Relaxed point defects in Ta2O5 (Fm-3m)

Each is one defect in a periodic cell, named by the atoms that it adds and removes. Nearby atoms may have rearranged, and its site needn't be the most stable one. Unless it was free, the lattice is the bulk crystal's, which may come from another functional.

Zr in place of one Ta atom (O80Ta31Zr, charge +1), loosely relaxed in r2SCAN:
112
Lattice="0 12.1642 0 -12.1642 0 0 0 0 12.1642" pbc="T T T"
O -8.081 8.26 0.006
O -8.124 3.869 0.118
O -1.907 10.106 0.094
O -10.114 10.353 0.062
Ta -2.048 1.925 1.793
Zr -10.473 2.076 1.764
Ta -4.036 8.072 1.759
Ta -4.207 4.298 1.898
Ta -7.988 4.495 1.923
O -8.099 6.301 1.923
Ta -7.811 8.242 1.872
O -2.217 0.024 1.97
O -6.115 4.191 1.964
O -4.031 6.166 1.99
O -5.964 8.198 1.954
Ta -10.174 10.325 1.969
Ta -1.81 10.368 2.016
O -0.206 1.886 2.089
O -4.085 2.176 2.071
O -2.179 3.948 2.111
O -9.974 4.018 2.09
O -2.048 8.262 2.111
O -10.031 8.386 2.067
O -3.912 10.059 2.141
O -12.057 10.545 2.134
O -9.736 0.151 2.224
O -8.552 1.041 2.172
O -8.117 10.159 2.212
O -6.246 1.917 3.849
O -8.158 3.817 3.761
O -2.27 2.121 3.928
O -4.023 3.979 3.921
O -10.084 6.068 3.941
O -8.198 8.187 3.905
O -3.892 8.211 3.935
O -10.049 2.204 4.011
O -12.155 8.069 3.972
O -9.987 10.018 4.027
O -2.09 10.053 3.971
Ta -4.351 1.874 4.062
O -0.018 4.056 4.078
O -2.028 6.028 4.067
Ta -10.285 7.946 4.122
O -6.071 10.091 4.136
O -4.134 12.156 4.059
Ta -1.963 4.091 4.232
Ta -10.313 4.176 4.228
Ta -1.917 7.899 4.181
Ta -4.181 10.246 4.205
Ta -8.109 1.762 4.282
Ta -7.96 10.168 4.415
O -8.148 12.053 4.497
O -4.269 2.09 5.973
O -10.159 8.027 6.029
O -8.062 2.112 6.104
O -2.051 4.026 6.1
O -10.044 4.207 6.08
O -1.945 8.102 6.063
O -4.011 10.149 6.094
O -8.023 9.895 6.244
Ta -4.221 2.01 7.85
Ta -10.238 8.056 7.923
O -4.032 0.082 8.032
Ta -7.98 1.891 8.017
O -12.116 4.108 8.045
Ta -1.842 4.205 8.024
Ta -10.198 4.279 8.014
Ta -1.857 7.991 7.965
Ta -4.06 10.377 7.988
O -8.059 12.152 8.032
O -6.096 2.041 8.138
O -2.175 2.129 8.146
O -10.019 2.166 8.123
O -2.006 6.09 8.071
O -12.126 8.097 8.105
Ta -7.849 10.264 8.14
O -3.974 3.977 8.186
O -10.088 6.143 8.175
O -3.923 8.21 8.184
O -9.992 10.012 8.228
O -2.084 10.03 8.215
O -5.98 10.172 8.173
O -8.18 3.969 8.288
O -8.186 8.168 8.299
O -0.105 1.974 9.976
O -8.253 2.069 10.034
O -3.988 2.128 9.997
O -10.062 3.922 10.026
O -2.142 3.94 9.995
O -2.102 8.18 10.022
O -3.917 10.018 10.032
O -10.186 12.13 9.998
Ta -10.405 1.847 10.128
O -4.082 6.061 10.102
Ta -4.253 7.947 10.14
O -10.035 8.226 10.091
O -8.19 10.046 10.079
Ta -2.001 1.772 10.175
O -6.108 4.035 10.219
O -6.127 8.04 10.151
O -12.144 10.103 10.19
O -2.045 12.067 10.153
Ta -4.193 4.164 10.277
Ta -8.048 7.864 10.3
Ta -10.259 10.26 10.313
Ta -7.995 4.059 10.382
O -8.153 5.991 10.372
Ta -1.877 10.149 10.385
O -10.308 1.936 11.993
O -2.049 2.014 12.074
O -3.997 8.118 12.064
O -4.044 4.1 12.162

Zr in place of one Ta atom (O80Ta31Zr, charge +3), loosely relaxed in r2SCAN:
112
Lattice="0 12.1642 0 -12.1642 0 0 0 0 12.1642" pbc="T T T"
O -4.048 4.121 0.018
O -8.062 8.247 0.037
O -1.925 10.108 0.093
O -8.134 3.913 0.157
Ta -3.985 8.069 1.716
Ta -2.094 1.944 1.776
Zr -10.528 2.147 1.822
Ta -10.259 10.066 1.827
O -9.863 0.068 1.946
O -8.684 0.664 1.895
Ta -4.201 4.317 1.92
Ta -7.74 8.231 1.907
O -2.213 0.047 1.982
O -0.227 1.935 2.042
O -6.11 4.156 2.005
Ta -7.957 4.509 1.955
O -4.05 6.176 1.998
O -8.035 6.308 1.986
O -5.92 8.23 1.964
Ta -1.836 10.392 2.023
O -4.094 2.178 2.089
O -2.191 3.954 2.113
O -9.965 4.069 2.141
O -10.066 8.219 2.056
O -2.04 8.253 2.107
O -8.216 10.131 2.13
O -3.914 10.055 2.123
O -12.083 10.492 2.084
O -8.134 3.862 3.829
O -6.221 1.938 3.868
O -2.27 2.126 3.936
O -9.937 2.17 3.917
O -4 3.999 3.941
O -3.892 8.219 3.934
O -8.196 8.265 3.912
O -10.029 10.028 3.942
O -10.078 6.075 4.047
O -12.139 8.084 4.014
O -2.101 10.054 3.957
Ta -4.311 1.836 4.075
O -0.01 4.022 4.076
O -1.994 6.036 4.067
O -6.135 10.15 4.081
O -4.136 12.136 4.053
O -8.18 0.034 4.232
Ta -10.336 4.212 4.234
Ta -1.907 7.916 4.185
Ta -10.279 7.971 4.195
Ta -4.239 10.208 4.181
Ta -1.988 4.113 4.261
Ta -8.031 10.28 4.328
Ta -8.018 1.93 4.466
O -4.281 2.094 5.981
O -2.026 4.02 6.12
O -10.029 4.079 6.081
O -10.113 8.08 6.06
O -1.954 8.102 6.06
O -4.038 10.139 6.06
O -8.094 10.125 6.168
O -7.98 2.109 6.255
Ta -4.203 2.004 7.848
Ta -4.029 10.381 7.948
O -4.009 0.079 8.018
Ta -10.156 4.234 8.002
Ta -1.799 4.204 8.05
Ta -10.244 8.014 7.966
Ta -1.855 7.979 7.955
O -12.082 4.076 8.075
O -10.06 6.107 8.118
O -1.98 6.08 8.075
O -12.122 8.078 8.089
O -5.963 10.149 8.116
Ta -7.812 10.208 8.103
O -8.041 12.118 8.128
Ta -7.934 1.82 8.224
O -6.06 2.016 8.222
O -9.985 2.138 8.213
O -2.16 2.121 8.17
O -3.954 3.962 8.2
O -3.919 8.195 8.166
O -10.016 10.016 8.209
O -2.085 10.02 8.189
O -8.17 8.198 8.26
O -8.171 3.964 8.352
O -10.201 0.023 10.038
O -3.986 2.133 10.015
O -2.146 3.949 10.001
O -2.105 8.179 10.011
O -3.921 10.01 10.001
O -0.119 2.009 10.091
O -8.217 2.091 10.138
O -10.06 3.934 10.064
O -4.093 6.054 10.08
Ta -4.269 7.935 10.106
O -6.137 8.059 10.127
O -10.026 8.214 10.051
O -8.2 10.051 10.053
O -2.051 12.053 10.148
Ta -2.03 1.743 10.182
Ta -10.435 1.921 10.204
O -12.162 10.11 10.151
Ta -10.29 10.323 10.182
O -6.111 4.057 10.256
Ta -4.198 4.168 10.302
Ta -8.05 7.93 10.335
Ta -7.991 4.14 10.413
O -8.156 6.041 10.383
Ta -1.89 10.13 10.398
O -3.995 8.107 12.033
O -10.223 1.926 12.072
O -2.105 2.019 12.075
O -10.144 10.266 12.134

Zr in place of one Ta atom (O80Ta31Zr, atomic moments summing to 0.8 μB), loosely relaxed in r2SCAN:
112
Lattice="0 12.1642 0 -12.1642 0 0 0 0 12.1642" pbc="T T T"
O -4.073 4.079 0.004
O -10.134 10.143 0.001
O -2.016 10.128 0.04
Zr -10.29 1.926 1.824
Ta -7.909 4.219 1.839
Ta -4.18 8.037 1.832
Ta -1.922 1.898 1.877
Ta -4.14 4.249 1.896
Ta -7.965 7.994 1.872
Ta -10.226 10.296 1.904
O -0.086 2.078 2.036
O -8.043 6.095 2.039
O -4.049 6.129 2.005
O -6.073 8.123 1.994
O -12.14 10.145 2.034
Ta -1.852 10.276 1.952
O -2.03 12.162 2.024
O -3.997 2.149 2.134
O -2.153 3.967 2.139
O -6.047 4.115 2.063
O -10.027 8.171 2.131
O -2.132 8.212 2.13
O -8.197 10.006 2.138
O -3.957 10.043 2.133
O -10.093 12.126 2.051
O -8.12 2.198 2.202
O -9.939 4.058 2.229
O -2.166 2.125 3.959
O -9.978 2.192 4.041
O -8.224 3.951 3.951
O -3.983 3.969 3.97
O -0.042 8.068 4.047
O -8.203 8.168 3.963
O -3.966 8.206 3.953
O -10.031 10.003 3.961
O -2.133 10.033 3.964
Ta -4.237 1.879 4.138
O -6.115 2.029 4.093
O -0.056 4.052 4.098
O -2.051 6.049 4.083
O -10.149 6.073 4.108
Ta -10.327 7.957 4.127
O -6.085 10.105 4.09
O -8.102 12.071 4.092
O -4.104 12.153 4.055
Ta -8.005 1.748 4.178
Ta -10.376 4.187 4.237
Ta -1.955 7.929 4.183
Ta -4.194 10.253 4.195
Ta -1.974 4.139 4.251
Ta -7.979 10.141 4.262
O -4.07 2.035 6.049
O -10.159 8.122 6.042
O -8.072 2.041 6.063
O -10.106 4.111 6.102
O -2.037 4.056 6.127
O -2.035 8.096 6.078
O -8.087 10.103 6.135
O -4.051 10.155 6.089
Ta -7.984 1.905 7.945
Ta -4.196 1.956 7.926
Ta -10.272 8.048 7.913
Ta -1.856 4.196 8.036
Ta -10.231 4.26 8.001
Ta -1.896 7.985 7.971
Ta -7.926 10.281 8.048
Ta -4.135 10.329 7.983
O -8.088 0.007 8.08
O -4.054 0.043 8.087
O -6.084 2.042 8.085
O -12.137 4.09 8.094
O -10.132 6.137 8.096
O -2.013 6.09 8.11
O -0.003 8.118 8.081
O -6.046 10.163 8.12
O -2.136 2.138 8.208
O -10.021 2.153 8.162
O -8.187 3.976 8.193
O -3.957 3.97 8.211
O -8.211 8.21 8.211
O -3.957 8.215 8.202
O -10.032 10.043 8.209
O -2.125 10.038 8.214
O -8.208 2.124 10.002
O -3.963 2.134 10.028
O -10.032 3.964 10.007
O -2.128 3.959 10.043
O -10.044 8.212 10.033
O -2.134 8.203 10.032
O -8.21 10.036 10.042
O -3.957 10.034 10.035
O -0.046 2.001 10.1
O -6.074 4.053 10.146
O -8.111 6.041 10.144
O -4.075 6.082 10.134
O -6.122 8.087 10.13
O -10.163 12.147 10.109
Ta -10.321 1.876 10.193
Ta -7.963 4.126 10.249
Ta -8.034 7.918 10.248
Ta -4.243 7.975 10.207
O -0.007 10.127 10.165
O -2.037 12.12 10.157
Ta -1.944 1.834 10.255
Ta -4.176 4.186 10.272
Ta -1.901 10.21 10.327
Ta -10.278 10.256 10.281
O -10.13 2.069 12.036
O -2.053 2.01 12.145
O -8.116 8.076 12.149
O -4.072 8.117 12.119
O -8.083 4.051 12.152

Zr in place of one Ta atom (O80Ta31Zr, charge +2, atomic moments summing to 0.8 μB), loosely relaxed in r2SCAN:
112
Lattice="0 12.1642 0 -12.1642 0 0 0 0 12.1642" pbc="T T T"
O -4.039 4.109 0.011
O -8.068 8.234 0.047
O -1.931 10.102 0.084
O -8.125 3.921 0.15
Ta -3.993 8.057 1.725
O -8.7 0.668 1.753
Ta -2.077 1.938 1.78
Zr -10.523 2.13 1.824
Ta -10.261 10.073 1.82
Ta -4.193 4.3 1.91
Ta -7.749 8.224 1.922
O -2.211 0.037 1.977
O -9.886 0.06 1.961
O -6.099 4.145 1.997
Ta -7.948 4.502 1.951
O -4.045 6.163 1.994
O -8.03 6.3 1.991
O -5.925 8.217 1.967
Ta -1.844 10.382 2.014
O -0.224 1.909 2.087
O -4.083 2.168 2.089
O -2.18 3.944 2.107
O -9.953 4.062 2.139
O -10.054 8.224 2.07
O -2.042 8.242 2.104
O -3.914 10.045 2.122
O -8.214 10.13 2.134
O -12.091 10.463 2.084
O -8.113 3.865 3.828
O -6.205 1.95 3.881
O -2.263 2.119 3.941
O -9.908 2.169 3.912
O -3.987 3.993 3.936
O -3.889 8.209 3.932
O -8.194 8.261 3.916
O -12.131 8.082 4.019
O -10.024 10.024 3.953
O -2.105 10.047 3.953
Ta -4.297 1.831 4.082
O -12.16 4.017 4.071
O -1.981 6.031 4.061
O -10.072 6.077 4.052
O -6.132 10.14 4.082
O -4.136 12.128 4.055
O -8.155 0.043 4.235
Ta -10.318 4.212 4.225
Ta -1.894 7.912 4.178
Ta -10.263 7.98 4.214
Ta -4.238 10.198 4.19
Ta -1.976 4.104 4.258
Ta -8.031 10.312 4.325
Ta -8.004 1.929 4.479
O -4.278 2.086 5.985
O -2.024 4.018 6.116
O -10.018 4.074 6.072
O -10.111 8.075 6.078
O -1.958 8.096 6.055
O -4.044 10.131 6.067
O -8.089 10.104 6.165
O -7.972 2.124 6.268
Ta -4.208 2.013 7.855
O -4.018 0.076 8.018
Ta -10.158 4.218 7.991
Ta -10.254 7.998 7.988
Ta -1.871 7.971 7.951
Ta -4.041 10.382 7.961
O -12.085 4.075 8.058
Ta -1.806 4.193 8.052
O -10.065 6.095 8.115
O -1.985 6.072 8.067
O -12.133 8.07 8.089
O -5.973 10.14 8.118
Ta -7.825 10.193 8.085
O -8.046 12.109 8.135
Ta -7.939 1.81 8.225
O -6.064 2.004 8.231
O -9.983 2.138 8.202
O -2.166 2.117 8.167
O -3.965 3.961 8.198
O -3.921 8.186 8.168
O -10.018 10.011 8.214
O -2.093 10.015 8.188
O -8.173 8.191 8.267
O -8.167 3.962 8.355
O -0.123 1.995 10.043
O -3.983 2.128 10.019
O -2.14 3.943 10.002
O -2.109 8.174 10.007
O -3.925 10.009 10.002
O -10.193 0.025 10.067
O -8.227 2.092 10.141
O -10.066 3.937 10.051
O -4.089 6.057 10.088
Ta -4.266 7.939 10.112
O -6.136 8.057 10.137
O -10.034 8.202 10.051
O -8.208 10.042 10.057
O -0.001 10.115 10.143
O -2.054 12.052 10.149
Ta -2.026 1.745 10.18
Ta -10.442 1.927 10.207
Ta -10.29 10.327 10.187
O -6.108 4.058 10.257
Ta -4.191 4.168 10.289
Ta -8.049 7.936 10.342
Ta -7.989 4.145 10.401
O -8.158 6.044 10.375
Ta -1.893 10.13 10.386
O -3.998 8.102 12.04
O -10.283 2.004 12.062
O -2.072 2.009 12.077
O -10.157 10.222 12.131

Zr in place of one Ta atom (O160Ta63Zr, charge -1), loosely relaxed in r2SCAN:
224
Lattice="-12.1642 0 12.1642 0 12.1642 12.1642 -12.1642 12.1642 0" pbc="T T T"
O -4.064 4.07 0.005
Ta -1.917 1.883 1.883
Ta -4.189 4.189 1.908
Ta -7.986 7.968 1.894
Ta -10.254 10.286 1.903
O -0.088 2.018 2.04
O -6.087 4.07 2.023
O -4.062 6.088 2.025
O -6.083 8.094 2.021
O -12.16 10.143 2.025
O -10.101 12.106 2.049
O -3.996 2.139 2.136
O -2.14 3.954 2.13
O -10.024 8.178 2.137
O -8.199 10.018 2.136
O -2.147 2.124 3.957
O -3.96 3.965 3.963
O -8.199 8.193 3.964
O -10.029 10.02 3.964
O -4.074 0.005 4.07
O -6.089 2.028 4.063
O -6.073 10.13 4.073
O -8.073 12.148 4.091
O -12.149 16.232 4.083
Ta -4.193 1.907 4.185
Ta -1.878 4.17 4.179
Ta -10.271 7.972 4.174
Ta -7.97 10.242 4.197
O -8.09 2.031 6.073
O -4.063 2.022 6.084
O -10.132 4.078 6.072
O -2.022 4.058 6.079
O -10.142 8.101 6.076
O -8.094 10.126 6.091
Ta -7.966 1.917 7.972
Ta -10.245 4.2 7.971
Ta -14.058 7.973 7.979
Ta -10.268 7.989 7.965
Ta -1.895 7.976 7.97
Ta -16.354 10.264 7.975
Ta -7.972 10.274 7.987
Ta -4.182 10.278 7.98
Ta -16.341 14.053 7.975
Ta -7.977 14.067 7.96
Ta -14.06 16.35 7.972
Ta -10.269 16.361 7.986
O -8.092 0.011 8.09
O -12.15 4.07 8.092
O -14.177 6.08 8.105
O -10.138 6.096 8.096
O -2.021 6.081 8.095
O -12.164 8.104 8.097
O -18.248 10.145 8.105
O -6.077 10.147 8.108
O -16.223 12.158 8.101
O -8.097 12.167 8.092
O -18.234 14.185 8.095
O -6.082 14.188 8.11
O -12.166 16.23 8.102
O -10.144 18.255 8.121
O -10.026 2.139 8.156
O -8.199 3.964 8.207
O -16.117 8.207 8.212
O -8.21 8.207 8.211
O -3.955 8.211 8.204
O -14.292 10.035 8.209
O -10.034 10.042 8.21
O -2.127 10.033 8.211
O -14.286 14.29 8.208
O -10.033 14.297 8.21
O -16.121 16.114 8.209
O -8.207 16.122 8.219
O -8.21 2.122 10.014
O -10.041 3.954 10.016
O -14.289 8.212 10.038
O -10.039 8.21 10.035
O -2.133 8.199 10.031
O -16.118 10.038 10.038
O -8.211 10.034 10.037
O -3.958 10.031 10.037
O -16.118 14.289 10.037
O -8.21 14.293 10.041
O -14.296 16.118 10.033
O -10.034 16.119 10.048
O -4.075 6.075 10.138
O -18.242 8.102 10.144
O -6.091 8.091 10.138
O -12.163 10.148 10.147
O -2.033 12.145 10.143
O -14.182 12.169 10.144
O -10.144 12.163 10.144
O -12.161 14.186 10.144
O -8.097 18.244 10.147
Ta -10.299 1.871 10.21
O -16.223 6.085 10.15
O -8.111 6.064 10.161
O -18.261 16.219 10.161
O -12.169 22.294 10.151
Ta -8.002 4.157 10.314
Ta -16.348 7.979 10.274
Ta -7.988 7.954 10.264
Ta -4.197 7.969 10.258
Ta -14.058 10.275 10.266
Ta -10.266 10.267 10.274
Ta -1.897 10.252 10.279
Ta -14.055 14.068 10.273
Ta -10.262 14.059 10.267
Ta -16.37 16.342 10.264
Ta -7.972 16.346 10.27
O -10.144 2.024 12.045
O -2.04 14.169 12.147
O -20.259 8.096 12.161
O -16.225 8.106 12.167
O -8.101 8.11 12.158
O -4.062 8.101 12.153
O -14.184 10.145 12.162
O -10.145 10.15 12.167
O -14.179 14.183 12.167
O -10.144 14.181 12.162
O -20.264 16.225 12.198
O -16.219 16.23 12.159
O -8.102 16.219 12.164
O -14.181 22.295 12.17
O -10.147 22.304 12.163
Zr -22.442 14.089 14.011
Ta -16.358 7.979 14.064
Ta -7.968 7.995 14.053
Ta -14.058 10.266 14.058
Ta -10.268 10.274 14.065
Ta -14.057 14.058 14.065
Ta -10.269 14.061 14.056
Ta -7.977 16.346 14.056
Ta -20.119 16.371 14.121
Ta -16.33 16.365 14.054
Ta -16.345 20.151 14.051
Ta -14.042 22.43 14.067
O -6.073 8.118 14.174
O -12.164 10.147 14.184
O -2.057 12.148 14.177
O -14.183 12.162 14.182
O -10.144 12.168 14.184
O -12.162 14.179 14.181
O -18.214 16.272 14.194
O -8.099 18.238 14.179
O -20.23 18.277 14.19
O -16.198 18.258 14.177
O -14.289 8.209 14.289
O -10.032 8.219 14.292
O -16.118 10.04 14.294
O -8.208 10.053 14.294
O -20.289 14.332 14.336
O -16.113 14.299 14.29
O -8.21 14.288 14.286
O -14.274 16.119 14.295
O -10.039 16.117 14.286
O -22.16 16.2 14.335
O -14.288 20.371 14.295
O -16.119 22.198 14.296
O -16.113 8.21 16.119
O -8.207 8.222 16.117
O -14.289 10.036 16.117
O -10.035 10.05 16.119
O -14.285 14.293 16.116
O -10.038 14.291 16.115
O -16.108 16.125 16.117
O -8.212 16.118 16.113
O -20.338 16.164 16.148
O -16.119 20.373 16.116
O -14.292 22.199 16.122
O -14.174 6.073 16.224
O -12.163 8.107 16.222
O -6.082 10.149 16.232
O -16.235 12.169 16.227
O -8.102 12.167 16.23
O -22.152 14.333 16.201
O -12.162 16.223 16.232
O -14.18 18.242 16.232
O -10.147 18.241 16.224
O -12.168 20.262 16.23
Ta -14.056 7.965 16.343
Ta -10.266 7.977 16.349
Ta -20.158 14.039 16.333
Ta -16.368 14.069 16.345
Ta -7.978 14.06 16.349
O -18.239 14.207 16.253
Ta -10.269 16.35 16.347
O -22.299 18.264 16.257
Ta -16.351 22.439 16.348
Ta -16.343 10.276 16.354
Ta -7.978 10.273 16.358
Ta -22.404 16.35 16.361
Ta -14.056 16.344 16.36
Ta -14.064 20.135 16.353
O -14.18 8.097 18.24
O -10.141 8.114 18.245
O -16.221 10.152 18.249
O -16.22 14.191 18.241
O -14.186 20.261 18.249
O -16.229 22.306 18.246
O -20.227 14.206 18.253
O -14.181 16.225 18.253
O -22.288 16.268 18.271
O -20.265 22.311 18.252
Ta -16.357 14.072 20.129
Ta -14.043 16.347 20.149
Ta -22.43 20.146 20.135
Ta -20.145 22.447 20.148
O -12.165 8.099 20.259
O -16.228 12.172 20.263
O -14.299 14.292 20.364
O -16.115 16.124 20.377
O -20.37 20.375 20.373
O -22.198 22.196 20.37
O -16.126 14.293 22.195
O -14.29 16.11 22.202
O -22.197 20.368 22.198
O -20.375 22.2 22.203
O -10.16 12.138 22.26
O -12.193 14.163 22.256
O -18.241 16.23 22.315
Ta -14.079 14.04 22.426
Ta -16.346 16.353 22.439
Ta -20.138 20.137 22.428
Ta -22.437 22.418 22.443
